Relaxed structures: Fm-3m Li2S(110) on F-43m ZnSe(110)

1 cell of Li2S(110) on 1 of ZnSe(110), with [1-10] along [1-10]; the film is strained by −0.3% and −0.3% in the plane and +0.2% along its normal. The learned potential PET-MAD placed the film on the substrate, for up to three pairs of terminations. DFT then relaxed up to 6 Å on each side of the interface, with the rest of the substrate held and the rest of the film rigid, and the same atoms of each slab alone.

The interface (18 Li, 9 S, 10 Se and 10 Zn atoms), relaxed in r2SCAN+rVV10:
47
Lattice="3.9914 0 0 0 5.6447 0 0 0 50.4" pbc="T T F"
Se 3.988 4.357 7.155
Zn 1.991 3.236 7.787
Zn 0.001 5.633 9.224
Se 1.995 1.408 9.325
Zn 1.997 2.833 11.323
Se 0.001 4.252 11.28
Zn 0 0 13.293
Se 1.996 1.411 13.293
Zn 1.996 2.822 15.289
Se 0 4.234 15.289
Zn 0 0 17.285
Se 1.996 1.411 17.285
Zn 1.996 2.822 19.28
Se 0 4.234 19.28
Zn 3.989 0 21.277
Se 1.993 1.406 21.262
Zn 1.991 2.836 23.23
Se 3.986 4.234 23.268
Zn 3.983 0.04 25.225
Se 1.987 1.466 25.243
Li 1.983 3.12 27.158
S 3.979 4.565 27.328
Li 1.984 0.26 27.446
Li 3.978 0.364 29.332
S 1.982 1.77 29.313
Li 3.977 3.162 29.304
Li 1.981 0.353 31.319
Li 1.981 3.171 31.316
S 3.976 4.583 31.315
Li 3.976 0.349 33.325
S 1.98 1.76 33.325
Li 3.976 3.172 33.325
Li 1.98 0.349 35.33
Li 1.98 3.172 35.33
S 3.976 4.583 35.33
Li 3.976 0.349 37.336
S 1.98 1.76 37.336
Li 3.976 3.172 37.336
Li 1.981 0.347 39.328
Li 1.981 3.175 39.33
S 3.977 4.583 39.312
Li 3.978 0.333 41.319
Li 3.975 3.189 41.32
S 1.982 1.761 41.361
Li 1.982 0.201 43.225
Li 1.983 3.319 43.229
S 3.98 4.583 43.295

The strained slab of Fm-3m Li2S(110) alone (18 Li and 9 S atoms), relaxed in r2SCAN+rVV10:
27
Lattice="3.9914 0 0 0 5.6447 0 0 0 30.24" pbc="T T F"
Li 1.978 0.197 7.228
Li 1.978 3.313 7.22
S 3.975 4.58 7.157
Li 3.973 0.333 9.13
S 1.976 1.758 9.089
Li 3.974 3.185 9.13
Li 1.975 0.342 11.12
Li 1.977 3.169 11.12
S 3.972 4.58 11.138
Li 3.972 0.345 13.114
S 1.976 1.756 13.114
Li 3.972 3.167 13.114
Li 1.976 0.345 15.119
Li 1.976 3.167 15.119
S 3.972 4.578 15.119
Li 3.972 0.345 17.124
S 1.976 1.756 17.124
Li 3.972 3.167 17.124
Li 1.978 0.343 19.117
Li 1.977 3.17 19.118
S 3.973 4.579 19.1
Li 3.974 0.328 21.107
S 1.978 1.757 21.149
Li 3.971 3.185 21.108
Li 1.978 0.197 23.014
Li 1.979 3.314 23.017
S 3.976 4.578 23.083
